Relaxed crystal structures

Ca3CuO4 (Pmmm), relaxed in r2SCAN:
{"group": "Pmmm", "cell": {"a": 3.689, "b": 3.276, "c": 8.496}, "sites": [["Cu", "1a", 0, 0, 0], ["O", "1b", 0.5, 0, 0], ["O", "2q", 0, 0, 0.231], ["Ca", "2t", 0.5, 0.5, 0.2179], ["Ca", "1c", 0, 0, 0.5], ["O", "1h", 0.5, 0.5, 0.5]]}

Ca3CoO4 (Pmmm), relaxed in r2SCAN:
{"group": "Pmmm", "cell": {"a": 3.598, "b": 3.314, "c": 8.487}, "sites": [["Co", "1a", 0, 0, 0], ["O", "1b", 0.5, 0, 0], ["O", "2q", 0, 0, 0.2292], ["Ca", "2t", 0.5, 0.5, 0.2183], ["Ca", "1c", 0, 0, 0.5], ["O", "1h", 0.5, 0.5, 0.5]]}

Ca3FeO4 (Pmmm), relaxed in r2SCAN:
{"group": "Pmmm", "cell": {"a": 3.678, "b": 3.306, "c": 8.692}, "sites": [["Fe", "1a", 0, 0, 0], ["O", "1b", 0.5, 0, 0], ["O", "2q", 0, 0, 0.2363], ["Ca", "2t", 0.5, 0.5, 0.2247], ["Ca", "1c", 0, 0, 0.5], ["O", "1h", 0.5, 0.5, 0.5]]}

Ca3CrO4 (Pmmm), relaxed in r2SCAN:
{"group": "Pmmm", "cell": {"a": 3.733, "b": 3.269, "c": 8.577}, "sites": [["Cr", "1a", 0, 0, 0], ["O", "1b", 0.5, 0, 0], ["O", "2q", 0, 0, 0.2333], ["Ca", "2t", 0.5, 0.5, 0.2227], ["Ca", "1c", 0, 0, 0.5], ["O", "1h", 0.5, 0.5, 0.5]]}

Ca3CrO4 (Pmmm), relaxed in HSE06:
{"group": "Pmmm", "cell": {"a": 3.745, "b": 3.282, "c": 8.579}, "sites": [["Cr", "1a", 0, 0, 0], ["O", "1b", 0.5, 0, 0], ["O", "2q", 0, 0, 0.2337], ["Ca", "2t", 0.5, 0.5, 0.2236], ["Ca", "1c", 0, 0, 0.5], ["O", "1h", 0.5, 0.5, 0.5]]}

Ca3CrO4 (Pmmm), relaxed in r2SCAN:
{"group": "Pmmm", "cell": {"a": 3.73, "b": 3.266, "c": 17.222}, "sites": [["O", "1a", 0, 0, 0], ["Ca", "1f", 0.5, 0.5, 0], ["Cr", "2q", 0, 0, 0.1153], ["O", "2s", 0.5, 0, 0.1148], ["O", "2q", 0, 0, 0.231], ["Ca", "2t", 0.5, 0.5, 0.2252], ["Ca", "2q", 0, 0, 0.364], ["O", "2t", 0.5, 0.5, 0.363], ["O", "1c", 0, 0, 0.5], ["Ca", "1h", 0.5, 0.5, 0.5]]}

Mg3VO4 (Cmmm), relaxed in r2SCAN:
{"group": "Cmmm", "cell": {"a": 8.486, "b": 6.014, "c": 2.966}, "sites": [["V", "2a", 0, 0, 0], ["Mg", "2b", 0.5, 0, 0], ["Mg", "4f", 0.25, 0.25, 0.5], ["O", "4g", 0.253, 0, 0], ["O", "4j", 0, 0.2585, 0.5]]}

Mg3VO4 (Cmmm), relaxed in r2SCAN:
{"group": "Cmmm", "cell": {"a": 16.935, "b": 12.03, "c": 2.965}, "sites": [["V", "4j", 0, 0.1273, 0.5], ["V", "4g", 0.1241, 0, 0], ["Mg", "4j", 0, 0.3771, 0.5], ["Mg", "8q", 0.25, 0.1252, 0.5], ["Mg", "4g", 0.3748, 0, 0], ["Mg", "8p", 0.1253, 0.2526, 0], ["O", "2a", 0, 0, 0], ["O", "2b", 0.5, 0, 0], ["O", "4g", 0.2511, 0, 0], ["O", "4i", 0, 0.2566, 0], ["O", "4e", 0.25, 0.25, 0], ["O", "8q", 0.1267, 0.131, 0.5], ["O", "8q", 0.1253, 0.3763, 0.5]]}

Mg3VO4 (Cmm2), relaxed in r2SCAN:
{"group": "Cmm2", "cell": {"a": 18.048, "b": 25.37, "c": 2.965}, "sites": [["Mg", "2a", 0, 0, 0], ["Mg", "4c", 0.25, 0.25, 0.4971], ["Mg", "4d", 0.1636, 0, 0.0021], ["Mg", "4e", 0, 0.167, 0], ["Mg", "8f", 0.0822, 0.0838, 0.4998], ["Mg", "8f", 0.0835, 0.2503, 0.5004], ["Mg", "8f", 0.1655, 0.1672, 0.9979], ["Mg", "8f", 0.1692, 0.3329, 0.9957], ["Mg", "8f", 0.2464, 0.0837, 0.4946], ["V", "2b", 0, 0.5, 0.0432], ["V", "4d", 0.3302, 0, 0.0233], ["V", "4e", 0, 0.3345, 0.0169], ["V", "8f", 0.0858, 0.417, 0.4587], ["O", "4d", 0.0818, 0, 0.5003], ["O", "4d", 0.244, 0, 0.5095], ["O", "4d", 0.4151, 0, 0.534], ["O", "4e", 0, 0.0837, 0.9999], ["O", "4e", 0, 0.2496, 0.0015], ["O", "4e", 0, 0.4174, 0.9586], ["O", "8f", 0.0827, 0.1672, 0.4995], ["O", "8f", 0.0876, 0.3325, 0.5043], ["O", "8f", 0.1643, 0.0837, 0.9991], ["O", "8f", 0.1668, 0.2501, 0.9983], ["O", "8f", 0.1728, 0.4153, 0.9795], ["O", "8f", 0.2481, 0.1671, 0.4955]]}

Mg3VO4 (Cmmm), relaxed in HSE06:
{"group": "Cmmm", "cell": {"a": 8.478, "b": 6.006, "c": 2.97}, "sites": [["V", "2a", 0, 0, 0], ["Mg", "2b", 0.5, 0, 0], ["Mg", "4f", 0.25, 0.25, 0.5], ["O", "4g", 0.2528, 0, 0], ["O", "4j", 0, 0.2579, 0.5]]}

Mg3VO4 (P2/c), relaxed in r2SCAN:
{"group": "P2/c", "cell": {"a": 19.764, "b": 2.963, "c": 5.162, "beta": 94.77}, "sites": [["Mg", "4g", 0.0616, 0.25, 0.436], ["Mg", "4g", 0.1849, 0.2502, 0.8081], ["Mg", "4g", 0.3082, 0.2486, 0.1801], ["V", "4g", 0.4351, 0.216, 0.5565], ["O", "2e", 0, 0.75, 0.25], ["O", "2f", 0.5, 0.2827, 0.25], ["O", "4g", 0.1233, 0.2501, 0.1221], ["O", "4g", 0.2465, 0.2491, 0.4941], ["O", "4g", 0.3684, 0.2643, 0.8659]]}

Mg3VO4 (P63/mmc), relaxed in r2SCAN:
{"group": "P6_3/mmc", "cell": {"a": 2.973, "c": 39.412}, "sites": [["O", "2a", 0, 0, 0], ["Mg", "4f", "1/3", "2/3", 0.0308], ["O", "4f", "2/3", "1/3", 0.0616], ["Mg", "4e", 0, 0, 0.0924], ["O", "4f", "1/3", "2/3", 0.1232], ["Mg", "4f", "2/3", "1/3", 0.154], ["O", "4e", 0, 0, 0.1841], ["V", "4f", "1/3", "2/3", 0.2174], ["O", "2d", "2/3", "1/3", 0.25]]}
